Relaxed structures from a DFT study of Hf(NEt2)4 adsorbed on TiN(111), with a full layer of NH in the places of the next N

They can include metastable forms and reference structures, such as a clean host or a free molecule. Learned potentials proposed many of the starting structures, and made any amorphous part.

A slab (C16H59HfN80O19Ti76), relaxed in r2SCAN+rVV10 with the first 76 atoms held:
251
Lattice="13.0203 0 0 -6.5102 11.2759 0 0 0 34" pbc="T T F"
O 1.713 0.198 5
O 6.853 0.791 5
O 11.992 1.385 5
O 4.112 1.978 5
O 9.251 2.572 5
O 1.371 3.165 5
O 6.51 3.759 5
O -1.371 4.352 5
O 3.769 4.946 5
O 8.909 5.539 5
O 1.028 6.133 5
O 6.168 6.726 5
O -1.713 7.319 5
O 3.426 7.913 5
O -4.454 8.506 5
O 0.685 9.1 5
O 5.825 9.693 5
O -2.056 10.287 5
O 3.084 10.88 5
Ti 3.426 0.396 5.95
Ti 8.566 0.989 5.95
Ti 0.685 1.583 5.95
Ti 5.825 2.176 5.95
Ti 10.964 2.769 5.95
Ti 3.084 3.363 5.95
Ti 8.223 3.957 5.95
Ti 0.343 4.55 5.95
Ti 5.482 5.143 5.95
Ti -2.398 5.737 5.95
Ti 2.741 6.33 5.95
Ti 7.881 6.924 5.95
Ti 0 7.517 5.95
Ti 5.14 8.111 5.95
Ti -2.741 8.704 5.95
Ti 2.398 9.298 5.95
Ti -5.482 9.891 5.95
Ti -0.343 10.485 5.95
Ti 4.797 11.078 5.95
N 0 0 7.17
N 5.14 0.594 7.17
N 10.279 1.187 7.17
N 2.398 1.78 7.17
N 7.538 2.374 7.17
N -0.343 2.967 7.17
N 4.797 3.561 7.17
N 9.937 4.154 7.17
N 2.056 4.748 7.17
N 7.195 5.341 7.17
N -0.685 5.935 7.17
N 4.454 6.528 7.17
N -3.426 7.122 7.17
N 1.713 7.715 7.17
N 6.853 8.309 7.17
N -1.028 8.902 7.17
N 4.112 9.495 7.17
N -3.769 10.089 7.17
N 1.371 10.682 7.17
Ti 1.713 0.198 8.389
Ti 6.853 0.791 8.389
Ti 11.992 1.385 8.389
Ti 4.112 1.978 8.389
Ti 9.251 2.572 8.389
Ti 1.371 3.165 8.389
Ti 6.51 3.759 8.389
Ti -1.371 4.352 8.389
Ti 3.769 4.946 8.389
Ti 8.909 5.539 8.389
Ti 1.028 6.133 8.389
Ti 6.168 6.726 8.389
Ti -1.713 7.319 8.389
Ti 3.426 7.913 8.389
Ti -4.454 8.506 8.389
Ti 0.685 9.1 8.389
Ti 5.825 9.693 8.389
Ti -2.056 10.287 8.389
Ti 3.084 10.88 8.389
N 3.427 0.396 9.61
N 8.566 0.988 9.608
N 0.686 1.582 9.61
N 5.825 2.176 9.61
N 10.966 2.769 9.608
N 3.084 3.363 9.611
N 8.223 3.957 9.609
N 0.344 4.551 9.609
N 5.483 5.144 9.61
N -2.397 5.739 9.609
N 2.742 6.331 9.61
N 7.882 6.924 9.61
N 0.001 7.518 9.61
N 5.141 8.111 9.611
N -2.74 8.704 9.609
N 2.4 9.298 9.609
N -5.482 9.891 9.611
N -0.343 10.485 9.609
N 4.799 11.077 9.61
Ti 0.002 0.001 10.835
Ti 5.142 0.594 10.834
Ti 10.282 1.185 10.827
Ti 2.399 1.781 10.833
Ti 7.539 2.375 10.829
Ti -0.339 2.968 10.831
Ti 4.798 3.56 10.832
Ti 9.939 4.158 10.823
Ti 2.059 4.748 10.833
Ti 7.197 5.343 10.834
Ti -0.682 5.936 10.829
Ti 4.456 6.53 10.832
Ti -3.425 7.123 10.835
Ti 1.715 7.715 10.831
Ti 6.856 8.307 10.831
Ti -1.027 8.903 10.83
Ti 4.113 9.496 10.835
Ti -3.766 10.088 10.831
Ti 1.372 10.682 10.832
N 9.251 2.573 12.039
N -1.369 4.356 12.043
N -1.711 7.32 12.05
N 0.685 9.099 12.049
N 1.714 0.199 12.051
N 6.851 0.792 12.051
N 11.994 1.381 12.05
N 4.114 1.98 12.053
N 1.372 3.165 12.054
N 6.511 3.757 12.05
N 3.77 4.945 12.05
N 8.911 5.539 12.052
N 1.028 6.133 12.05
N 6.17 6.727 12.052
N 3.427 7.913 12.052
N -4.454 8.505 12.052
N 5.825 9.694 12.052
N -2.056 10.286 12.05
N 3.087 10.879 12.052
Ti 3.425 0.396 13.281
Ti 8.564 0.982 13.272
Ti 0.684 1.587 13.293
Ti 5.831 2.177 13.296
Ti 10.964 2.768 13.258
Ti 3.084 3.364 13.286
Ti 8.229 3.959 13.28
Ti 0.345 4.553 13.283
Ti 5.482 5.144 13.278
Ti -2.396 5.735 13.282
Ti 2.744 6.334 13.282
Ti 7.884 6.925 13.292
Ti 0.001 7.518 13.283
Ti 5.144 8.111 13.284
Ti -2.739 8.706 13.282
Ti 2.401 9.295 13.283
Ti -5.479 9.89 13.277
Ti -0.345 10.484 13.281
Ti 4.794 11.082 13.298
N 7.549 2.374 14.346
N -0.349 2.972 14.343
N 9.941 4.147 14.348
N 1.369 10.681 14.348
N 5.14 0.593 14.357
N 10.275 1.193 14.35
N 2.399 1.78 14.36
N 4.799 3.562 14.357
N 2.058 4.75 14.354
N 7.196 5.337 14.35
N -0.686 5.933 14.356
N 4.456 6.527 14.355
N -3.422 7.121 14.357
N 1.714 7.716 14.357
N 6.855 8.309 14.36
N -1.027 8.902 14.357
N 4.113 9.495 14.36
N -3.769 10.09 14.355
N -6.508 11.273 14.351
H 5.115 0.583 15.371
H 10.215 1.287 15.359
H 2.413 1.774 15.375
H 7.65 2.372 15.353
H -0.443 3.003 15.351
H 4.808 3.57 15.371
H 10.001 4.131 15.36
H 2.07 4.774 15.368
H 7.164 5.308 15.363
H -0.67 5.933 15.37
H 4.463 6.522 15.37
H -3.386 7.125 15.371
H 1.714 7.711 15.372
H 6.854 8.316 15.375
H -1.025 8.896 15.372
H 4.119 9.48 15.375
H -3.763 10.082 15.37
H 1.344 10.644 15.361
H -6.475 11.241 15.363
H 6.952 1.005 16.68
H 11.748 0.932 16.76
H 0.236 1.794 16.846
H 7.991 6.443 16.837
H 2.765 11.173 16.768
H 6.946 3.486 16.937
H 0.671 3.939 16.922
H 9.14 4.324 17.21
H -0.696 4.938 17.423
C -0.548 1.342 17.47
H 5.436 2.8 17.543
H -2.8 5.67 17.566
H -5.921 10.772 17.618
C 7.111 1.451 17.677
C 6.514 2.846 17.709
C 9.159 0.144 17.837
C 0.179 4.394 17.785
C 9.323 5.138 17.934
C 8.141 6.104 17.866
N 8.521 1.448 18.005
H 1 10.027 18.136
H 10.195 0.211 18.218
H 0.876 5.111 18.227
H 7.222 5.631 18.219
C 0.071 0.201 18.276
N -1.195 2.36 18.288
H 6.546 0.816 18.379
H 8.323 6.991 18.475
H 2.594 9.355 18.47
C 1.979 10.254 18.561
H 6.689 3.319 18.679
C -0.25 3.347 18.809
H 5.814 10.928 18.827
H 0.798 0.573 19.002
Hf 9.924 2.533 19.034
H 0.64 2.843 19.217
N 9.574 4.545 19.245
H 1.854 10.481 19.622
H -0.708 3.868 19.661
H -2.309 6.184 19.883
C -3.137 5.547 20.247
H 7.318 1.492 20.392
H 9.03 6.226 20.39
H -0.881 1.71 20.87
N 10.058 1.74 20.916
H 7.684 3.098 21.039
H 4.817 10.588 20.957
C 7.62 2.034 21.289
C 11.332 1.4 21.538
H -1.882 4.329 21.541
C -2.764 4.969 21.6
C 8.944 1.515 21.823
C 4.995 11.19 21.852
H 6.834 1.912 22.037
H 9.443 4.369 22.009
H 8.831 0.446 22.059
H 6.01 10.991 22.203
H -2.55 5.779 22.3
H 11.453 1.975 22.472
H 4.306 10.854 22.627
H 9.164 2.011 22.785

The free adsorbate (C16H40HfN4), relaxed in r2SCAN+rVV10:
61
C16H40HfN4
Hf -0.127 0.003 -0.094
C -2.983 -1.402 -1.833
C -1.812 -2.351 -1.674
N -0.656 -1.691 -1.113
C 0.536 -2.536 -1.098
C 0.447 -3.793 -0.235
H -3.235 -0.943 -0.874
H -2.745 -0.602 -2.537
H -3.865 -1.928 -2.201
H -2.13 -3.196 -1.043
H -1.555 -2.788 -2.653
H 0.813 -2.816 -2.128
H 1.388 -1.941 -0.725
H 0.23 -3.529 0.802
H -0.329 -4.472 -0.589
H 1.395 -4.334 -0.257
C 3.767 0.002 -1.666
C 2.331 0.331 -2.064
N 1.516 0.838 -0.972
C 1.93 2.134 -0.448
C 1.963 3.264 -1.475
H 4.311 -0.43 -2.509
H 3.781 -0.715 -0.842
H 4.311 0.891 -1.344
H 2.344 1.043 -2.901
H 1.851 -0.57 -2.455
H 2.915 2.067 0.04
H 1.227 2.414 0.349
H 1.011 3.33 -2.004
H 2.752 3.117 -2.214
H 2.151 4.218 -0.979
C -3.309 2.148 -1.562
C -1.818 1.981 -1.275
N -1.494 1.52 0.071
C -1.935 2.457 1.086
C -1.324 2.212 2.454
H -3.861 1.242 -1.311
H -3.726 2.971 -0.981
H -3.472 2.373 -2.618
H -1.316 2.942 -1.481
H -1.398 1.267 -2.005
H -3.03 2.443 1.184
H -1.68 3.482 0.762
H -0.234 2.267 2.419
H -1.683 2.963 3.16
H -1.589 1.228 2.84
C -1.782 -1.647 2.16
C -0.391 -1.353 2.701
N 0.415 -0.549 1.798
C 1.683 -0.156 2.394
C 2.701 -1.29 2.5
H -2.316 -0.722 1.917
H -2.372 -2.188 2.901
H -1.737 -2.255 1.254
H -0.486 -0.821 3.663
H 0.1 -2.31 2.939
H 1.504 0.267 3.397
H 2.124 0.647 1.795
H 3.641 -0.929 2.925
H 2.909 -1.703 1.51
H 2.34 -2.1 3.135

A slab (C16H59HfN80O19Ti76), relaxed in rev-vdW-DF2 with the first 76 atoms held:
251
Lattice="13.0385 0 0 -6.5193 11.2917 0 0 0 34.0476" pbc="T T F"
O 1.715 0.198 5.007
O 6.863 0.792 5.007
O 12.009 1.387 5.007
O 4.118 1.981 5.007
O 9.264 2.576 5.007
O 1.373 3.169 5.007
O 6.519 3.764 5.007
O -1.373 4.358 5.007
O 3.774 4.953 5.007
O 8.921 5.547 5.007
O 1.029 6.142 5.007
O 6.177 6.735 5.007
O -1.715 7.329 5.007
O 3.431 7.924 5.007
O -4.46 8.518 5.007
O 0.686 9.113 5.007
O 5.833 9.707 5.007
O -2.059 10.301 5.007
O 3.088 10.895 5.007
Ti 3.431 0.397 5.958
Ti 8.578 0.99 5.958
Ti 0.686 1.585 5.958
Ti 5.833 2.179 5.958
Ti 10.979 2.773 5.958
Ti 3.088 3.368 5.958
Ti 8.234 3.962 5.958
Ti 0.344 4.556 5.958
Ti 5.49 5.15 5.958
Ti -2.401 5.745 5.958
Ti 2.745 6.339 5.958
Ti 7.892 6.934 5.958
Ti 0 7.527 5.958
Ti 5.147 8.122 5.958
Ti -2.745 8.716 5.958
Ti 2.401 9.311 5.958
Ti -5.49 9.905 5.958
Ti -0.344 10.5 5.958
Ti 4.804 11.094 5.958
N 0 0 7.18
N 5.147 0.595 7.18
N 10.293 1.189 7.18
N 2.401 1.782 7.18
N 7.549 2.377 7.18
N -0.344 2.971 7.18
N 4.804 3.566 7.18
N 9.951 4.16 7.18
N 2.059 4.755 7.18
N 7.205 5.348 7.18
N -0.686 5.943 7.18
N 4.46 6.537 7.18
N -3.431 7.132 7.18
N 1.715 7.726 7.18
N 6.863 8.321 7.18
N -1.029 8.915 7.18
N 4.118 9.508 7.18
N -3.774 10.103 7.18
N 1.373 10.697 7.18
Ti 1.715 0.198 8.401
Ti 6.863 0.792 8.401
Ti 12.009 1.387 8.401
Ti 4.118 1.981 8.401
Ti 9.264 2.576 8.401
Ti 1.373 3.169 8.401
Ti 6.519 3.764 8.401
Ti -1.373 4.358 8.401
Ti 3.774 4.953 8.401
Ti 8.921 5.547 8.401
Ti 1.029 6.142 8.401
Ti 6.177 6.735 8.401
Ti -1.715 7.329 8.401
Ti 3.431 7.924 8.401
Ti -4.46 8.518 8.401
Ti 0.686 9.113 8.401
Ti 5.833 9.707 8.401
Ti -2.059 10.301 8.401
Ti 3.088 10.895 8.401
N 3.431 0.397 9.624
N 8.578 0.991 9.623
N 0.686 1.585 9.623
N 5.834 2.179 9.623
N 10.98 2.773 9.623
N 3.089 3.368 9.623
N 8.235 3.962 9.623
N 0.344 4.556 9.622
N 5.491 5.151 9.622
N -2.401 5.745 9.622
N 2.745 6.34 9.622
N 7.892 6.934 9.622
N 0 7.529 9.623
N 5.148 8.123 9.622
N -2.744 8.717 9.623
N 2.402 9.311 9.622
N -5.49 9.906 9.623
N -0.343 10.5 9.623
N 4.805 11.094 9.623
Ti 5.149 0.595 10.85
Ti 10.296 1.19 10.847
Ti 2.402 1.783 10.848
Ti -0.342 2.972 10.849
Ti 4.805 3.567 10.847
Ti 9.952 4.16 10.845
Ti 2.06 4.756 10.846
Ti 7.207 5.348 10.846
Ti -0.685 5.944 10.845
Ti 4.461 6.538 10.846
Ti -3.43 7.131 10.848
Ti 1.717 7.725 10.847
Ti 6.864 8.32 10.848
Ti -1.027 8.915 10.847
Ti 4.118 9.509 10.845
Ti -3.773 10.103 10.849
Ti 1.374 10.698 10.849
Ti 0.002 0.001 10.851
Ti 7.55 2.378 10.85
N 1.714 0.199 12.07
N 6.861 0.793 12.07
N 12.01 1.388 12.069
N 4.119 1.981 12.066
N 9.266 2.576 12.066
N 1.372 3.169 12.066
N 6.519 3.764 12.068
N -1.372 4.358 12.064
N 3.775 4.954 12.064
N 8.922 5.546 12.065
N 1.03 6.142 12.065
N 6.177 6.735 12.065
N -1.714 7.33 12.065
N 3.432 7.924 12.065
N -4.46 8.518 12.068
N 0.686 9.113 12.066
N 5.834 9.707 12.066
N -2.058 10.301 12.067
N 3.089 10.896 12.065
Ti 3.426 0.396 13.296
Ti 8.577 0.99 13.295
Ti 0.685 1.586 13.308
Ti 5.833 2.18 13.309
Ti 10.979 2.772 13.299
Ti 3.088 3.37 13.293
Ti 8.238 3.967 13.295
Ti 0.347 4.558 13.291
Ti 5.493 5.153 13.296
Ti -2.396 5.742 13.293
Ti 2.748 6.339 13.298
Ti 7.894 6.935 13.297
Ti 0.002 7.527 13.296
Ti 5.146 8.123 13.294
Ti -2.744 8.716 13.298
Ti 2.403 9.307 13.294
Ti -5.486 9.905 13.304
Ti -0.344 10.502 13.304
Ti 4.8 11.093 13.295
N 5.141 0.596 14.38
N 10.291 1.187 14.383
N 2.403 1.785 14.379
N 7.551 2.378 14.381
N -0.343 2.974 14.38
N 4.802 3.568 14.375
N 9.952 4.16 14.383
N 2.06 4.754 14.381
N 7.208 5.35 14.382
N -0.685 5.942 14.382
N 4.462 6.537 14.381
N -3.428 7.128 14.374
N 1.716 7.726 14.382
N 6.861 8.319 14.374
N -1.029 8.914 14.379
N 4.118 9.508 14.382
N -3.773 10.101 14.388
N 1.375 10.695 14.373
N 6.517 11.29 14.379
H 5.085 0.598 15.402
H 10.293 1.185 15.407
H 2.431 1.804 15.401
H 7.606 2.396 15.403
H -0.348 3.031 15.402
H 4.785 3.588 15.397
H 9.957 4.162 15.407
H 2.061 4.753 15.405
H 7.207 5.346 15.407
H -0.677 5.934 15.406
H 4.463 6.534 15.405
H -3.409 7.093 15.396
H 1.721 7.719 15.406
H 6.841 8.308 15.395
H -1.021 8.889 15.402
H 4.12 9.506 15.406
H -3.732 10.077 15.413
H 1.407 10.686 15.395
H 6.488 11.269 15.401
H 6.729 0.559 16.853
H -0.097 1.545 16.868
H 6.009 2.594 16.942
H 8.427 7.864 16.856
H -0.587 10.292 16.898
H -2.129 7.988 17.006
H 7.188 10.015 17.026
H 2.065 0.556 17.301
H 4.345 2.789 17.539
C -0.152 11.069 17.549
H 2.193 2.291 17.647
H 6.172 8.675 17.612
H 1.819 10.13 17.594
C 5.402 2.766 17.843
C -4.735 8.346 17.85
C 7.086 9.255 17.816
C 0.214 1.484 17.923
C 1.738 1.343 18.017
C -2.312 8.235 18.075
H 5.67 3.757 18.245
N -3.519 9.054 18.209
C 1.048 10.481 18.301
N 5.324 0.318 18.418
H -0.295 0.628 18.388
H -0.132 2.4 18.424
H -1.434 8.846 18.382
H -3.044 6.228 18.569
H 8.105 7.516 18.562
H -1.298 6.457 18.798
H 6.952 9.772 18.779
C 5.625 1.673 18.892
C -2.28 6.945 18.903
H 0.741 9.627 18.923
H 1.516 11.226 18.962
Hf -2.905 10.763 19.189
N 2.256 1.013 19.346
H 6.669 1.725 19.264
H 4.99 1.901 19.768
H 2.274 3.033 19.929
H -2.445 7.161 19.969
C 1.943 2.043 20.325
H 0.847 2.132 20.461
H -4.604 8.547 20.591
H 5.892 0.064 21.065
H 0.066 8.922 21.083
N -2.385 10.216 21.102
H -5.137 10.104 21.277
C -4.614 9.161 21.504
H 3.674 1.782 21.634
C 2.576 1.82 21.691
C -1.127 10.627 21.723
C -3.201 9.42 22.013
C -0.149 9.481 22.006
H 2.236 0.877 22.141
H -2.723 8.443 22.235
H 7.839 8.623 22.265
H 2.299 2.643 22.367
H 0.801 9.876 22.397
H -0.546 8.774 22.748
H -1.342 11.157 22.678
H -3.261 9.95 22.989

A slab (C16H59HfN80O19Ti76), relaxed in vdW-DF2 with the first 76 atoms held:
251
Lattice="13.3432 0 0 -6.6716 11.5556 0 0 0 34.8432" pbc="T T F"
O 1.756 0.203 5.124
O 7.023 0.811 5.124
O 12.289 1.419 5.124
O 4.214 2.027 5.124
O 9.48 2.636 5.124
O 1.405 3.243 5.124
O 6.671 3.852 5.124
O -1.405 4.46 5.124
O 3.862 5.069 5.124
O 9.13 5.676 5.124
O 1.054 6.285 5.124
O 6.321 6.893 5.124
O -1.756 7.5 5.124
O 3.511 8.109 5.124
O -4.564 8.717 5.124
O 0.702 9.326 5.124
O 5.97 9.933 5.124
O -2.107 10.542 5.124
O 3.16 11.15 5.124
Ti 3.511 0.406 6.098
Ti 8.778 1.014 6.098
Ti 0.702 1.622 6.098
Ti 5.97 2.23 6.098
Ti 11.236 2.838 6.098
Ti 3.16 3.446 6.098
Ti 8.427 4.055 6.098
Ti 0.351 4.663 6.098
Ti 5.618 5.271 6.098
Ti -2.457 5.879 6.098
Ti 2.809 6.487 6.098
Ti 8.076 7.096 6.098
Ti 0 7.703 6.098
Ti 5.267 8.312 6.098
Ti -2.809 8.92 6.098
Ti 2.458 9.529 6.098
Ti -5.618 10.136 6.098
Ti -0.352 10.745 6.098
Ti 4.916 11.353 6.098
N 0 0 7.348
N 5.268 0.609 7.348
N 10.534 1.216 7.348
N 2.458 1.824 7.348
N 7.725 2.433 7.348
N -0.352 3.041 7.348
N 4.916 3.649 7.348
N 10.183 4.257 7.348
N 2.107 4.866 7.348
N 7.373 5.473 7.348
N -0.702 6.082 7.348
N 4.564 6.69 7.348
N -3.511 7.299 7.348
N 1.756 7.906 7.348
N 7.023 8.515 7.348
N -1.054 9.123 7.348
N 4.214 9.73 7.348
N -3.862 10.339 7.348
N 1.405 10.947 7.348
Ti 1.756 0.203 8.597
Ti 7.023 0.811 8.597
Ti 12.289 1.419 8.597
Ti 4.214 2.027 8.597
Ti 9.48 2.636 8.597
Ti 1.405 3.243 8.597
Ti 6.671 3.852 8.597
Ti -1.405 4.46 8.597
Ti 3.862 5.069 8.597
Ti 9.13 5.676 8.597
Ti 1.054 6.285 8.597
Ti 6.321 6.893 8.597
Ti -1.756 7.5 8.597
Ti 3.511 8.109 8.597
Ti -4.564 8.717 8.597
Ti 0.702 9.326 8.597
Ti 5.97 9.933 8.597
Ti -2.107 10.542 8.597
Ti 3.16 11.15 8.597
N 3.511 0.406 9.848
N 8.778 1.014 9.847
N 0.702 1.622 9.847
N 5.969 2.23 9.847
N 11.237 2.838 9.847
N 3.16 3.446 9.847
N 8.427 4.054 9.847
N 0.351 4.662 9.846
N 5.618 5.271 9.847
N -2.457 5.879 9.846
N 2.809 6.487 9.846
N 8.076 7.096 9.847
N 0 7.704 9.847
N 5.268 8.312 9.847
N -2.809 8.92 9.847
N 2.458 9.528 9.846
N -5.618 10.137 9.848
N -0.351 10.745 9.847
N 4.916 11.353 9.847
Ti 0.002 0 11.105
Ti 5.269 0.609 11.102
Ti 10.536 1.217 11.099
Ti 2.457 1.825 11.101
Ti 7.725 2.433 11.103
Ti -0.351 3.042 11.102
Ti 4.916 3.65 11.101
Ti 10.184 4.257 11.098
Ti 2.107 4.866 11.1
Ti 7.374 5.473 11.098
Ti -0.701 6.083 11.099
Ti 4.565 6.69 11.1
Ti -3.511 7.297 11.101
Ti 1.758 7.905 11.101
Ti 7.024 8.515 11.101
Ti -1.052 9.122 11.1
Ti 4.214 9.731 11.098
Ti -3.862 10.338 11.103
Ti 1.406 10.948 11.102
N 1.755 0.203 12.349
N 7.022 0.811 12.348
N 12.29 1.42 12.347
N 4.214 2.027 12.345
N 9.482 2.635 12.345
N 1.404 3.243 12.346
N 6.671 3.852 12.346
N -1.405 4.46 12.344
N 3.862 5.069 12.345
N 9.129 5.675 12.343
N 1.054 6.285 12.345
N 6.321 6.891 12.344
N -1.754 7.501 12.344
N 3.511 8.109 12.345
N -4.565 8.717 12.347
N 0.702 9.325 12.345
N 5.97 9.933 12.345
N -2.106 10.541 12.345
N 3.161 11.15 12.344
Ti 3.507 0.406 13.611
Ti 8.777 1.014 13.611
Ti 0.702 1.623 13.622
Ti 5.969 2.231 13.621
Ti 11.236 2.836 13.614
Ti 3.161 3.448 13.611
Ti 8.43 4.059 13.611
Ti 0.355 4.664 13.609
Ti 5.621 5.272 13.614
Ti -2.453 5.875 13.609
Ti 2.811 6.486 13.616
Ti 8.078 7.097 13.611
Ti 0.001 7.703 13.614
Ti 5.264 8.313 13.609
Ti -2.809 8.919 13.614
Ti 2.458 9.525 13.61
Ti -5.616 10.136 13.623
Ti -0.353 10.747 13.617
Ti 4.912 11.352 13.612
N 13.341 -0.001 14.695
N 5.262 0.609 14.692
N 10.533 1.215 14.696
N 2.459 1.826 14.694
N 7.727 2.433 14.693
N -0.352 3.043 14.693
N 4.915 3.65 14.692
N 10.184 4.257 14.695
N 2.108 4.865 14.695
N 7.376 5.475 14.696
N -0.702 6.081 14.695
N 4.566 6.69 14.695
N -3.509 7.294 14.686
N 1.756 7.907 14.696
N 7.021 8.512 14.687
N -1.053 9.122 14.692
N 4.213 9.73 14.695
N -3.861 10.338 14.7
N 1.407 10.945 14.687
H 5.227 0.611 15.71
H 10.534 1.214 15.716
H 2.482 1.842 15.712
H 7.758 2.448 15.712
H -0.362 3.079 15.711
H 4.908 3.658 15.71
H 10.187 4.258 15.715
H 2.109 4.862 15.715
H 7.376 5.472 15.716
H -0.697 6.074 15.715
H 4.567 6.688 15.715
H -3.499 7.262 15.704
H 1.76 7.903 15.716
H 6.996 8.497 15.704
H -1.047 9.111 15.711
H 4.213 9.729 15.715
H -3.824 10.329 15.721
H 1.433 10.94 15.704
H 6.645 11.549 15.713
H -4.661 8.194 17.203
H 6.88 0.473 17.269
H 0.104 1.737 17.308
H 6.259 2.592 17.386
H -2.203 8.163 17.368
H -5.824 10.386 17.43
H -0.628 10.501 17.357
H 2.248 0.715 17.737
H 6.452 9.065 17.919
H 4.609 2.813 17.983
H 1.795 10.268 17.958
C -0.149 11.267 17.974
H 2.379 2.406 18.211
C -4.784 8.637 18.203
C 7.369 9.603 18.176
C 5.659 2.77 18.282
C 0.376 1.607 18.36
C -2.351 8.381 18.439
C 1.91 1.444 18.489
N -3.523 9.279 18.618
H -0.149 0.731 18.746
H 5.946 3.746 18.688
C 1.071 10.642 18.691
H -1.446 8.919 18.758
N 5.511 0.297 18.884
H 0.025 2.484 18.906
H -3.197 6.398 18.872
H 8.312 7.802 18.877
H -1.449 6.511 19.079
C -2.392 7.047 19.221
H 7.22 10.075 19.15
C 5.871 1.664 19.341
H 0.764 9.805 19.323
H 1.582 11.372 19.324
H 6.917 1.685 19.681
Hf -2.901 10.99 19.661
N 2.396 1.007 19.823
H 5.266 1.914 20.22
H -2.528 7.226 20.29
H 2.297 2.995 20.522
C 2.028 1.981 20.871
H 0.939 1.993 21.018
H -4.66 8.701 21.052
H 0.141 9.22 21.526
N -2.405 10.377 21.595
H 5.977 0.047 21.655
H -5.181 10.182 21.874
C -4.637 9.241 22
C 2.693 1.742 22.234
H 3.783 1.786 22.167
C -1.155 10.817 22.259
C -3.195 9.486 22.475
C -0.112 9.697 22.476
H 2.422 0.771 22.649
H -2.7 8.51 22.596
H 8.172 8.639 22.74
H 2.367 2.516 22.934
H 0.804 10.113 22.906
H -0.479 8.927 23.157
H -1.399 11.269 23.235
H -3.231 9.935 23.481
